Relaxed surfaces of Ba3V2S8 (R-3m)

Miller indices refer to the conventional cell with roughly a = 6.7 Å, c = 26.4 Å. A slab's termination, or an adsorbate's site, needn't be the most stable one. Unless it was free, the lattice is the bulk crystal's, which may come from another functional.

A (11-23) slab (12 Ba, 32 S and 8 V atoms), relaxed in r2SCAN+rVV10 with the first 26 atoms held:
52
Lattice="9.5397 0 0 2.3263 11.3024 0 0 0 30.294" pbc="T T F"
Ba 5.023 10.747 12.436
S 4.339 5.059 12.617
V 4.655 2.969 12.896
S 11.287 10.471 12.959
S 10.087 4.827 13.057
S 7.826 10.17 13.527
Ba 7.213 6.369 13.591
S 6.601 2.568 13.654
S 4.339 7.912 14.124
S 3.139 2.268 14.223
V 9.772 9.77 14.285
S 10.087 7.679 14.564
Ba 9.404 1.992 14.746
Ba 2.697 5.336 15.548
S 4.339 10.95 15.73
V 4.655 8.86 16.009
S 8.961 5.059 16.071
S 10.087 10.718 16.17
S 5.499 4.759 16.64
Ba 4.887 0.958 16.703
S 6.601 8.459 16.767
S 2.013 2.5 17.237
S 3.139 8.159 17.335
V 7.445 4.358 17.398
S 7.761 2.268 17.677
Ba 9.404 7.882 17.859
S 6.736 7.244 8.063
Ba 5.01 5.06 9.576
S 6.977 10.464 9.557
S 1.71 4.764 9.81
V 6.841 8.36 9.833
S 7.8 3.965 10.444
S 4.948 7.927 10.892
Ba 7.093 0.746 11.032
S 4.34 2.114 10.98
S 8.519 7.694 11.016
V 9.834 3.84 11.118
S 0.659 1.749 11.412
Ba 1.928 7.283 11.757
Ba 0.632 0.044 18.537
S 1.902 5.578 18.882
V 2.266 3.487 19.176
S 7.76 5.213 19.314
Ba 5.008 6.581 19.262
S 5.908 10.936 19.278
S 9.478 10.702 19.402
S 4.301 3.362 19.85
S 0.85 2.563 20.484
V 7.586 10.27 20.461
Ba 7.091 2.267 20.718
S 7.45 8.165 20.737
S 5.364 0.083 22.231

A (1 2 -3 11) slab (21 Ba, 56 S and 14 V atoms), relaxed in r2SCAN+rVV10 with the first 36 atoms held:
91
Lattice="13.4081 0 0 -5.1322 15.563 0 0 0 28.6687" pbc="T T F"
S -0.275 13.671 11.996
Ba 5.396 1.409 12.413
S 3.041 12.643 12.579
V 0.332 2.676 12.702
S 9.875 8.964 12.724
S 7.177 13.34 12.728
V 8.444 4.066 12.75
S 0.602 9.662 12.874
Ba 3.38 5.332 13.039
S 13.111 0.804 13.507
Ba -1.488 6.495 13.53
S 3.919 8.633 13.456
S 6.512 4.357 13.605
S -2.68 12.187 13.554
Ba 7.051 7.658 14.022
S 9.829 3.329 14.187
S 0.556 4.027 14.336
V 1.987 8.925 14.31
S -1.878 15.214 14.332
V -3.309 10.315 14.359
S 7.39 0.348 14.482
Ba 5.035 11.582 14.647
S 1.358 7.053 15.115
Ba 0.167 12.745 15.138
S 5.574 14.883 15.064
S 4.108 2.874 15.162
S 8.167 10.607 15.213
Ba 8.706 13.908 15.63
S -1.924 9.579 15.795
S 4.909 5.9 15.941
S 2.212 10.277 15.944
V 3.642 15.175 15.918
V 3.479 1.002 15.967
S 9.045 6.598 16.09
Ba 11.823 2.269 16.255
S -1.046 5.57 16.672
S -0.529 5.6 7.967
S 3.772 6.613 8.327
S 7.295 6.037 8.467
S 0.477 8.925 8.489
Ba 1.894 4.19 9.242
Ba 10.093 4.76 9.41
V -0.288 7.202 9.374
V 5.395 5.897 9.49
S 1.413 11.905 9.537
S 6.168 13.879 9.584
Ba 8.077 8.708 10.044
S -2.267 7.683 10.073
S 9.065 11.89 10.07
S 4.844 3.957 10.248
S 2.255 15.226 10.302
Ba 2.953 9.281 10.518
Ba -1.339 10.822 10.838
V 7.052 12.42 10.788
S 1.038 6.574 11.023
S 5.876 10.628 11.022
S 8.351 2.731 11.084
V 1.672 13.348 11.083
S -1.004 3.437 11.212
S 5.544 7.207 11.198
S 2.266 2.296 11.729
Ba -3.524 14.614 11.699
S 9.059 5.994 12.018
Ba 9.911 0.007 12.164
Ba 7.155 3.543 16.586
S 3.032 13.253 16.606
S 1.6 1.384 16.947
Ba 2.274 4.515 17.135
S 5 0.327 17.267
S 6.425 11.936 17.357
S -2.364 12.646 17.401
S 8.89 0.938 17.569
V 10.394 5.87 17.583
V 4.928 6.738 17.946
S 6.244 8.414 17.98
Ba -0.105 8.509 18.035
S 9.783 3.983 18.32
Ba 9.051 10.122 18.255
S 7.212 15.188 18.26
S 2.915 7.381 18.524
S 0.909 11.607 18.48
Ba 3.994 10.526 18.714
S 5.497 5.065 19.083
S 10.58 7.298 19.136
V -1.117 12.155 19.128
V 6.604 13.307 19.067
Ba 1.906 14.476 19.289
S -1.846 10.402 20.076
S 4.672 13.224 20.083
S 8.094 12.447 20.247
S -0.912 13.764 20.44

A (1 2 -3 11) slab (33 Ba, 88 S and 22 V atoms), relaxed in r2SCAN+rVV10 with the first 36 atoms held:
143
Lattice="13.4081 0 0 -5.1322 15.563 0 0 0 35.1012" pbc="T T F"
S 8.167 10.607 15.213
Ba 8.706 13.908 15.63
S -1.924 9.579 15.795
S 4.909 5.9 15.941
S 2.212 10.277 15.944
V 3.642 15.175 15.918
V 3.479 1.002 15.967
S 9.045 6.598 16.09
Ba 11.823 2.269 16.255
Ba 6.954 3.432 16.747
S -1.046 5.57 16.672
S 3.013 13.303 16.723
S 1.547 1.294 16.821
S 5.763 9.124 16.77
Ba 2.085 4.595 17.238
S 4.863 0.266 17.403
V 10.43 5.862 17.526
S 6.564 12.15 17.549
S 8.999 0.964 17.553
V 5.134 7.252 17.575
S -2.708 12.848 17.698
Ba 0.07 8.519 17.863
S 9.8 3.99 18.331
S 0.609 11.82 18.28
S 3.202 7.544 18.429
Ba 8.609 9.682 18.355
S 7.418 15.374 18.378
Ba 3.741 10.845 18.846
S 6.518 6.516 19.011
V -1.323 12.112 19.135
S -0.056 2.837 19.157
S 10.654 7.213 19.161
V 6.789 13.502 19.183
S 4.079 3.535 19.306
Ba 1.725 14.769 19.472
S 7.396 2.506 19.889
S -0.514 5.663 7.946
S 3.81 6.691 8.348
S 7.316 6.081 8.499
S 0.488 8.971 8.519
Ba 1.919 4.205 9.188
Ba 10.128 4.788 9.43
V -0.28 7.23 9.384
V 5.421 5.966 9.521
S 1.504 11.917 9.53
S 6.869 14.368 9.743
Ba 8.064 8.77 10.029
S -2.258 7.714 10.094
S 9.185 11.785 10.062
S 5.775 10.943 10.171
S 2.337 15.238 10.213
S 4.864 4.023 10.252
Ba 2.997 9.252 10.473
V 7.184 12.474 10.636
S -0.885 3.226 10.839
Ba -1.271 10.827 10.79
S 1.051 6.564 11.007
V 1.637 13.416 11.026
S 8.467 2.686 11.098
S 5.583 7.28 11.239
S 2.336 2.204 11.622
Ba -3.595 14.582 11.595
S -0.401 13.807 11.72
S 9.185 5.936 12.117
Ba 4.86 15.521 12.125
Ba 5.513 1.419 12.277
V 0.353 2.597 12.45
S 2.956 12.789 12.614
S 9.808 9.014 12.716
S 7.2 12.894 12.749
V 8.496 4.01 12.783
S 0.592 9.612 12.882
Ba 3.41 5.368 13.064
S 13.014 0.786 13.322
S 6.515 4.306 13.532
S 3.99 8.771 13.46
S -2.644 12.203 13.569
Ba -1.497 6.8 13.722
S 0.49 4.045 14.011
Ba 7.034 7.597 14.154
S 9.741 3.251 14.306
V 2.03 8.943 14.32
S -1.893 15.225 14.313
V -3.318 10.341 14.369
S 7.388 0.339 14.465
Ba 4.944 11.647 14.74
S 4.093 2.875 15.12
S 1.454 7.04 15.098
S 5.597 14.852 15.098
Ba 0.091 12.918 15.285
S -1.908 10.222 19.922
S 0.689 6.053 19.979
S 4.839 13.826 19.984
Ba 1.823 0.288 20.277
Ba 10.582 1.476 20.511
S 8.217 12.786 20.588
V 5.463 2.771 20.745
S 5.956 10.006 20.665
V 0.123 4.164 20.797
S -1.119 13.451 20.769
S 1.654 9.074 20.937
Ba 8.526 5.546 21.046
S 4.796 0.904 21.534
S 9.095 8.813 21.527
S 2.427 12.404 21.525
S 11.579 4.31 21.66
Ba 3.439 6.27 21.682
S 1.595 3.391 22.146
V 7.099 9.134 22.23
S 8.274 0.14 22.254
S 12.669 0.249 22.35
S 5.783 4.1 22.37
Ba -1.166 7.927 22.394
V 1.849 10.56 22.483
S 6.334 7.234 22.839
Ba -3.388 11.637 23.031
Ba 5.368 12.894 22.958
S -0.053 10.892 23.443
S -2.608 14.859 23.436
Ba 0.61 14.022 23.547
S 9.91 5.864 23.814
S 3.404 10.113 23.843
S 1.092 6.481 23.938
S 7.157 10.404 23.944
V -4.679 15.237 24.059
V 8.348 0.64 24.352
Ba 3.334 2.334 24.486
S 9.771 2.188 24.662
Ba -0.926 4.035 24.747
S 4.366 5.434 24.881
S -2.746 9.086 24.921
S 7.967 13.441 24.863
S 6.363 1.327 24.971
Ba 7.479 4.357 25.13
S 3.584 14.343 25.291
S 0.494 1.21 25.509
V 2.379 5.967 25.636
V 10.014 7.157 25.59
Ba 5.356 8.349 25.627
S 8.058 7.059 26.533
S 1.64 4.216 26.57
S -1.956 6.245 26.796
S 2.618 7.565 26.948

A (12-38) slab (18 Ba, 48 S and 12 V atoms), relaxed in r2SCAN+rVV10 with the first 38 atoms held:
78
Lattice="11.6358 0 0 4.0067 15.8901 0 0 0 29.1884" pbc="T T F"
S 3.472 4.504 12.214
V 12.018 8.563 12.347
S 6.581 6.717 12.466
Ba 11.716 12.608 12.459
S 14.402 14.574 12.523
S 1.597 0.767 12.576
S 6.608 12.949 12.983
S 9.446 15.032 13.035
Ba 8.125 1.108 13.1
S 13.261 6.999 13.093
V 7.823 5.153 13.212
S 4.733 9.212 13.345
Ba 8.013 9.434 13.687
S 11.293 9.656 14.029
V 8.204 13.715 14.162
Ba 3.895 1.87 14.273
S 6.581 3.836 14.338
S 14.402 11.869 14.281
S 9.419 5.919 14.39
S 10.423 2.211 14.798
S 1.625 4.294 14.85
Ba 4.31 6.259 14.915
S 9.446 12.151 14.907
V 4.009 10.304 15.026
S 12.555 14.363 15.16
Ba 4.199 14.586 15.502
S 7.479 14.808 15.844
V 12.018 2.977 15.977
S 6.581 1.131 16.096
Ba 11.716 7.022 16.088
S 2.766 8.987 16.153
S 5.604 11.07 16.205
S 6.608 7.363 16.613
S 1.625 1.412 16.722
S 9.446 9.446 16.665
Ba 12.132 11.411 16.73
V 11.83 15.456 16.841
S 4.733 3.625 16.975
S 8.756 9.54 8.178
S 6.915 12.481 8.989
S 5.234 5.043 9.284
S 2.692 2.571 9.466
Ba 7.916 6.846 9.661
V 7.851 10.693 9.677
S 4.623 14.831 9.684
V 4.295 3.48 10.466
S 6.251 9.399 10.491
Ba 7.572 15.34 10.468
S 10.32 1.612 10.701
Ba 3.775 7.342 10.868
S 13.262 9.874 11.113
S 5.573 1.892 11.189
S 9.276 11.18 11.223
Ba 4.421 11.921 11.173
S 10.459 7.6 11.285
V 11.579 0.05 11.351
S 8.597 4.172 11.497
Ba 11.779 4.014 12.192
Ba 8.063 4.115 16.996
S 11.245 3.957 17.691
V 8.262 8.08 17.837
S 9.383 0.529 17.904
S 2.632 6.237 17.999
Ba 7.792 12.099 18.016
S 14.572 12.839 17.966
S 10.586 14.145 18.075
Ba 4.43 0.788 18.321
S 9.522 6.518 18.487
V 3.911 4.65 18.723
Ba 4.64 8.68 18.721
S 5.961 14.621 18.698
Ba 11.925 1.283 19.528
S 7.589 9.188 19.504
V 4.361 13.327 19.512
S 5.514 5.559 19.723
S 2.971 3.087 19.904
S 5.297 11.538 20.199
S 15.092 14.48 21.01

A (12-38) slab (27 Ba, 72 S and 18 V atoms), relaxed in r2SCAN+rVV10 with the first 31 atoms held:
117
Lattice="11.6358 0 0 4.0067 15.8901 0 0 0 34.6331" pbc="T T F"
V 4.009 10.304 15.026
S 12.555 14.363 15.16
Ba 4.199 14.586 15.502
S 7.479 14.808 15.844
V 12.018 2.977 15.977
S 6.581 1.131 16.096
Ba 11.716 7.022 16.088
S 2.766 8.987 16.153
S 5.604 11.07 16.205
S 6.608 7.363 16.613
S 1.625 1.412 16.722
S 9.446 9.446 16.665
Ba 12.132 11.411 16.73
V 11.83 15.456 16.841
S 4.733 3.625 16.975
Ba 8.013 3.847 17.317
S 11.293 4.07 17.659
V 8.204 8.129 17.792
S 2.766 6.282 17.911
Ba 7.902 12.174 17.903
S 9.419 0.332 18.02
S 10.587 14.139 17.968
S 14.429 12.514 18.428
Ba 4.31 0.673 18.545
S 9.446 6.564 18.537
S 5.632 14.597 18.48
V 4.009 4.718 18.656
S 12.555 8.777 18.79
Ba 4.199 8.999 19.131
S 7.479 9.221 19.473
V 4.389 13.28 19.607
S 8.59 9.654 7.921
S 5.253 4.912 9.342
S 7.117 12.563 9.331
S 2.504 2.622 9.589
V 7.641 10.523 9.56
S 4.492 14.728 9.672
Ba 8.226 7.1 9.895
S 5.82 9.335 9.92
V 4.222 3.454 10.513
Ba 7.368 15.488 10.488
S 10.215 1.533 10.638
Ba 3.787 7.239 10.792
S 11.217 6.945 10.896
S 13.287 9.832 11.098
S 5.463 1.836 11.224
Ba 4.339 11.842 11.211
S 8.975 10.203 11.257
V 15.312 15.755 11.325
S 8.68 4.248 11.508
Ba 11.906 3.842 12.056
V 12.185 8.342 12.223
S 13.919 14.381 12.23
S 3.485 4.469 12.287
Ba 11.376 12.111 12.429
S 6.625 6.814 12.559
S 1.274 0.547 12.694
S 9.466 14.867 12.863
Ba 8.055 1.141 13.007
S 6.537 12.932 13.106
V 7.863 5.166 13.231
S 1.905 7.15 13.306
S 4.708 9.259 13.308
S 11.085 9.318 13.811
Ba 7.752 9.423 14.051
Ba 3.85 1.857 14.222
V 8.196 13.695 14.161
S 6.586 3.794 14.277
S 14.371 11.858 14.291
S 9.377 5.857 14.54
S 10.42 2.223 14.78
S 1.644 4.296 14.883
S 9.423 12.108 14.925
Ba 4.384 6.18 14.958
Ba 11.643 1.515 19.676
S 2.747 3.399 19.75
S 10.611 11.477 19.708
S 5.607 5.472 19.853
S 6.65 1.838 20.093
S 5.662 11.726 20.342
S 9.441 3.9 20.356
Ba 12.177 5.838 20.411
V 11.837 9.89 20.472
Ba 12.282 14.162 20.582
S 8.948 14.267 20.822
S 2.486 0.545 21.328
S 3.69 14.326 21.325
V 8.163 2.529 21.402
S 13.497 10.653 21.527
Ba 7.971 6.554 21.626
S 10.568 8.718 21.77
S 3.117 7.148 21.939
S 9.402 0.881 22.074
Ba 8.658 11.474 22.204
S 0.906 3.226 22.346
S 6.115 9.204 22.403
V 7.848 15.243 22.41
Ba 4.12 3.853 22.577
S 7.347 3.447 23.125
V 4.722 7.83 23.308
S 10.564 5.859 23.41
Ba 4.059 11.743 23.422
S 11.058 13.381 23.376
S 6.747 13.753 23.535
S 4.81 0.75 23.737
Ba 0.604 0.456 23.841
S 5.811 6.162 23.995
V 11.805 4.24 24.12
Ba 12.665 8.097 24.145
Ba 7.801 0.594 24.738
S 14.213 14.25 24.713
S 1.887 5.073 25.044
S 3.906 8.857 24.961
V 12.392 13.062 25.073
S 10.774 2.783 25.292
S 12.916 11.022 25.302
S 11.444 13.931 26.712

A (11-26) slab (12 Ba, 32 S and 8 V atoms), relaxed in r2SCAN+rVV10 with the first 28 atoms held:
52
Lattice="11.5393 0 0 3.8464 10.9817 0 0 0 29.7888" pbc="T T F"
V 5.77 2.426 12.104
V 11.539 8.289 12.388
S 7.754 3.048 12.579
Ba 1.923 3.454 12.888
S 6.762 6.689 13.196
S 12.531 6.625 13.28
S 3.846 9.696 13.462
Ba 7.693 9.838 13.57
S 11.539 9.98 13.678
S 4.778 2.005 13.945
S 10.547 2.069 13.861
Ba 9.616 5.241 14.252
S 3.786 5.647 14.562
V 11.539 0.405 14.752
V 5.77 6.268 15.036
S 1.984 1.027 15.227
Ba 7.693 1.433 15.537
S 12.531 4.668 15.844
S 6.762 4.604 15.928
S 9.616 7.675 16.11
Ba 13.463 7.817 16.218
S 5.77 7.959 16.327
S 4.778 0.048 16.509
S 14.394 10.966 16.593
Ba 3.846 3.22 16.9
S 9.555 3.626 17.21
V 9.616 9.366 17.4
V 11.539 4.247 17.685
S 6.732 10.806 8.024
S 3.606 9.585 9.192
Ba 9.079 9.23 9.347
V 5.458 10.508 9.674
S 12.321 8.678 10.448
S 1.166 1.33 10.791
S 5.921 0.643 10.928
S 6.515 8.988 10.855
S 4.61 3.983 11.171
Ba 9.614 0.471 11.336
Ba 4.042 7.252 11.553
S 9.526 7.641 12.024
S 11.629 10.014 17.765
Ba 5.574 10.403 18.236
Ba 7.695 6.202 18.452
S 1.159 2.691 18.617
S 11.388 6.031 18.861
S 3.101 8.667 18.934
S 4.604 5.344 18.998
S 8.834 8.977 19.341
V 4.158 7.147 20.115
Ba 12.076 8.425 20.441
S 6.01 8.07 20.596
S 2.884 6.849 21.764
